Relaxed point defects in PbO2 (Pnma)

Each is one defect in a periodic cell, named by the atoms that it adds and removes. Nearby atoms may have rearranged, and its site needn't be the most stable one. Unless it was free, the lattice is the bulk crystal's, which may come from another functional.

One interstitial Be atom (BeO48Pb24), relaxed in r2SCAN with the lattice free:
73
Lattice="-8.2546 0 -5.8775 7.9892 -0.0001 -5.4871 0 -10.6203 0" pbc="T T T"
O -1.164 -9.729 -10.699
O -1.087 -6.203 -10.719
O -1.087 -2.634 -10.719
Pb 0.988 -9.729 -10.409
Pb -2.973 -9.729 -9.436
Pb -2.943 -6.194 -9.428
Pb -2.943 -2.644 -9.428
O 0.912 -7.933 -9.15
O 0.996 -4.419 -9.156
O 0.912 -0.905 -9.15
O -3.389 -7.977 -8.069
O -3.389 -0.86 -8.069
O -3.357 -4.419 -8.042
O -1.298 -9.729 -7.855
O -1.339 -6.22 -7.832
O -1.339 -2.618 -7.832
Pb 2.569 -7.95 -7.689
Pb 2.569 -0.888 -7.689
Pb 2.552 -4.419 -7.608
Pb -1.468 -8.003 -6.577
Pb -1.538 -4.419 -6.643
Pb -1.468 -0.834 -6.577
O -5.28 -9.729 -6.487
O 2.859 -9.729 -6.454
O -5.325 -6.19 -6.517
O -5.325 -2.647 -6.517
O -7.343 -8.011 -6.423
O -7.36 -4.419 -6.43
O -7.343 -0.826 -6.423
O 0.788 -7.958 -6.275
Pb 6.699 -7.917 -6.303
O 2.761 -6.159 -6.34
Pb 6.69 -4.419 -6.341
O 2.761 -2.678 -6.34
O 0.788 -0.88 -6.275
Pb 6.699 -0.921 -6.303
O 0.603 -4.419 -6.205
Be -4.162 -9.729 -5.381
O -3.175 -8.398 -5.224
O -3.175 -0.439 -5.224
O -2.957 -4.419 -5.052
O -0.837 -9.729 -5.042
O -1.118 -6.431 -5.04
Pb -6.867 -6.189 -4.982
Pb -6.867 -2.648 -4.982
O -1.118 -2.406 -5.04
O 5.049 -7.944 -4.916
O 5.104 -4.419 -4.885
O 5.049 -0.893 -4.916
Pb 1.309 -9.729 -4.838
Pb 1.172 -6.196 -4.801
Pb 1.172 -2.641 -4.801
O -4.979 -9.729 -3.837
Pb -2.771 -6.173 -3.685
Pb -2.771 -2.664 -3.685
Pb -2.427 -9.729 -3.578
O -4.95 -6.234 -3.587
O -4.95 -2.603 -3.587
O 1.05 -7.948 -3.506
O 0.974 -4.419 -3.513
O 1.05 -0.889 -3.506
O 3.052 -9.729 -3.376
O 3.078 -6.148 -3.382
O 3.078 -2.689 -3.382
O -3.124 -7.994 -2.406
O -3.124 -0.843 -2.406
O -3.208 -4.419 -2.341
O -1.143 -6.175 -2.12
O -1.143 -2.662 -2.12
O -0.983 -9.729 -2.022
Pb 2.645 -7.923 -1.987
Pb 2.643 -4.419 -1.979
Pb 2.645 -0.914 -1.987
